Tetragonal LiPdAu6 from first principles

This crystal was derived from MgPdAu6 (I4/mmm; itself a constructed crystal) by replacing Mg by Li.

How was it computed?
The geometry is from r2SCAN (our DFT code, 500 eV cutoff) under symmetry constraints. Values from the hybrid HSE06 (our DFT code), PBEsol (our DFT code) and the machine-learned potential PET-OMat-S follow a separate relaxation.

Computing times, on virtual CPUs of a shared AMD EPYC server
Method | k-points | One run
r2SCAN (our DFT code) | 10×10×10 | 95 s on 1 CPU
PBEsol (our DFT code) | 10×10×10 | 61 s on 1 CPU
LAK (VASP) | 10×10×10 | not given
TM (VASP) | 10×10×10 | not given
HSE06 (our DFT code) | 8×8×8 | 41 s on 12 CPUs
PET-OMat-S | n/a | under 1 s on 1 CPU
One run is the wall time to compute the 8-atom cell from scratch, at fixed geometry with those k-points, plus any analysis of its bands, orbitals and charges, which differs between methods.

HSE06 tends to make a metal's bands too wide and its moments too large, so a GGA is often nearer to measurement. The density of states is a broadened average over interpolated bands, and can be 20% or more from the value at the Fermi level itself.

Where are the atoms?
Tetragonal, I4/mmm (No. 139), with a = 4.014 Å, c = 16.523 Å
Li 2a (0, 0, 0)
Pd 2b (0, 0, 1/2)
Au 4e (0, 0, 0.2533), 8g (0, 1/2, 0.1181)

What does the calculation predict?
Property | Method and value
Formation energy (eV/atom) | r2SCAN gives −0.201, HSE06 gives −0.206, PBEsol gives −0.184, PET-OMat-S gives −0.210
Volume per atom (Å³) | r2SCAN gives 16.64, HSE06 gives 16.69, PBEsol gives 16.15, PET-OMat-S gives 17.03
Bulk modulus (GPa) | PBEsol gives 152, PET-OMat-S gives 118
Density of states at E_F (states/eV per atom) | r2SCAN gives 0.30, HSE06 gives 0.23, PBEsol gives 0.34
Shear modulus (GPa) | PBEsol gives 31, PET-OMat-S gives 20
Debye temperature from elasticity (K) | PBEsol gives 183, PET-OMat-S gives 148
Highest phonon at Γ (cm⁻¹) | r2SCAN gives 333, PBEsol gives 353, PET-OMat-S gives 323

It has no band gap in r2SCAN, and the states at the Fermi level are mainly Au s and Au d. It has none in HSE06 either.

What is known of its stability?
At 0 K, r2SCAN finds no imaginary vibration at the zone centre.